Relaxed surfaces of CsMo3S3 (P63/m)

Miller indices refer to the conventional cell with roughly a = 9.4 Å, c = 4.4 Å. A slab's termination, or an adsorbate's site, needn't be the most stable one. Unless it was free, the lattice is the bulk crystal's, which may come from another functional.

A (0001) slab (4 Cs, 12 Mo and 12 S atoms), relaxed in RPBE with the first 14 atoms held:
28
Lattice="9.8354 0 0 -4.9177 8.5177 0 0 0 23.0965" pbc="T T F"
S 6.979 0.467 10.429
Mo -0.549 1.437 10.429
S 1.833 2.241 10.429
Cs 0 5.678 10.429
S 5.942 5.81 10.429
Mo 3.948 7.324 10.429
Mo -3.399 8.275 10.429
Mo 8.317 0.243 12.668
Mo 0.97 1.194 12.668
S -1.024 2.707 12.668
Cs 4.918 2.839 12.668
S 3.085 6.277 12.668
Mo 5.467 7.081 12.668
S -2.061 8.051 12.668
Mo 8.435 0.162 8.211
Mo 0.84 1.132 8.211
S -1.102 2.631 8.222
Cs 4.918 2.839 8.152
S 3.19 6.248 8.222
Mo 5.478 7.224 8.211
S -2.088 8.156 8.222
S 7.006 0.361 14.874
Mo -0.56 1.294 14.886
S 1.728 2.27 14.874
Cs 0 5.678 14.945
S 6.019 5.887 14.874
Mo 4.077 7.386 14.886
Mo -3.517 8.356 14.886

A (0001) slab (4 Cs, 12 Mo and 12 S atoms), relaxed in RPBE with the first 14 atoms held:
28
Lattice="9.8354 0 0 -4.9177 8.5177 0 0 0 23.0965" pbc="T T F"
Cs 4.918 2.839 6.902
Mo 8.435 0.162 6.961
Mo 0.84 1.132 6.961
S -1.102 2.631 6.972
S 3.19 6.248 6.972
Mo 5.478 7.224 6.961
S -2.088 8.156 6.972
S 6.979 0.467 9.179
Mo -0.549 1.437 9.179
S 1.833 2.241 9.179
Cs 0 5.678 9.179
S 5.942 5.81 9.179
Mo 3.948 7.324 9.179
Mo -3.399 8.275 9.179
Mo 8.273 0.228 11.388
Mo 0.978 1.239 11.388
S -1.078 2.686 11.389
S 3.131 6.241 11.389
Mo 5.502 7.051 11.388
S -2.052 8.109 11.389
Cs 4.918 2.839 12.013
S 6.998 0.292 13.624
Mo -0.596 1.281 13.594
S 1.671 2.311 13.624
S 6.084 5.915 13.624
Mo 4.107 7.361 13.594
Mo -3.51 8.394 13.594
Cs 0 5.678 13.659

A (0001) slab with O added as an adsorbate (4 Cs, 12 Mo, 1 O and 12 S atoms), relaxed in RPBE with the first 14 atoms held:
29
Lattice="9.8354 0 0 -4.9177 8.5177 0 0 0 23.0965" pbc="T T F"
Cs 4.918 2.839 6.902
Mo 8.435 0.162 6.961
Mo 0.84 1.132 6.961
S -1.102 2.631 6.972
S 3.19 6.248 6.972
Mo 5.478 7.224 6.961
S -2.088 8.156 6.972
S 6.979 0.467 9.179
Mo -0.549 1.437 9.179
S 1.833 2.241 9.179
Cs 0 5.678 9.179
S 5.942 5.81 9.179
Mo 3.948 7.324 9.179
Mo -3.399 8.275 9.179
Mo 8.285 0.231 11.38
Mo 0.977 1.232 11.377
Mo 5.498 7.059 11.38
S -1.062 2.678 11.493
S 3.133 6.262 11.502
S -2.066 8.102 11.493
Cs 4.927 2.848 12.032
S 6.997 0.346 13.601
Mo -0.555 1.311 13.611
S 1.721 2.3 13.592
S 6.051 5.891 13.601
Mo 4.073 7.387 13.614
Mo -3.503 8.356 13.611
Cs 0.005 5.688 13.842
O 0.009 0.009 15.139
